Relaxed structures from a DFT study of a free-standing (-111) film of 4 cation layers cut from monoclinic (P21/c) ZrO2; bare

They can include metastable forms, forms that only their symmetry keeps from distorting, and reference structures, such as a clean host or a free molecule. Many lattices were held, and may come from another functional. Learned potentials proposed many of the starting structures, and made any amorphous part.

A film (32 O and 16 Zr atoms), relaxed in r2SCAN+rVV10:
48
Lattice="6.7597 0 0 3.2553 6.5656 0 0 0 26" pbc="T T F"
O 8.557 4.401 7.01
O 5.57 3.538 7.449
O 0.297 0.185 7.549
O 3.4 2.375 7.934
Zr 3.565 4.498 7.894
Zr 5.413 1.583 8.169
O 7.284 6.555 8.158
Zr 7.184 4.488 8.436
Zr 2.081 0.877 8.451
O 7.376 2.325 8.966
O 5.179 5.448 9.159
O 2.373 4.615 9.503
O 5.159 1.866 10.142
O 2.368 1.145 10.531
O 6.929 4.275 10.745
Zr 7.13 2.08 11.086
O 0.185 0.025 11.23
Zr 5.406 5.649 11.303
Zr 8.884 5.022 11.499
O 4.086 4.106 11.622
Zr 3.877 2.078 11.777
O 7.371 6.438 12.083
O 1.9 2.986 12.288
O 5.814 2.216 12.65
O 5.199 6.055 13.35
O 9.112 5.285 13.713
O 3.641 1.833 13.918
Zr 7.134 6.192 14.224
O 6.926 4.164 14.377
Zr 2.128 3.249 14.503
Zr 5.605 2.622 14.698
O 7.573 1.68 14.773
Zr 3.882 6.191 14.915
O 4.083 3.997 15.256
O 5.389 0.562 15.469
O 5.854 6.404 15.859
O 1.879 3.661 16.497
O 5.835 2.825 16.841
O 3.637 5.949 17.035
Zr 5.676 0.831 17.549
Zr 3.829 3.786 17.563
Zr 2.344 0.123 17.832
O 3.728 1.719 17.836
Zr 7.448 3.775 18.107
O 7.613 5.9 18.07
O 7.46 1.523 18.452
O 5.443 4.735 18.552
O 2.456 3.872 18.99
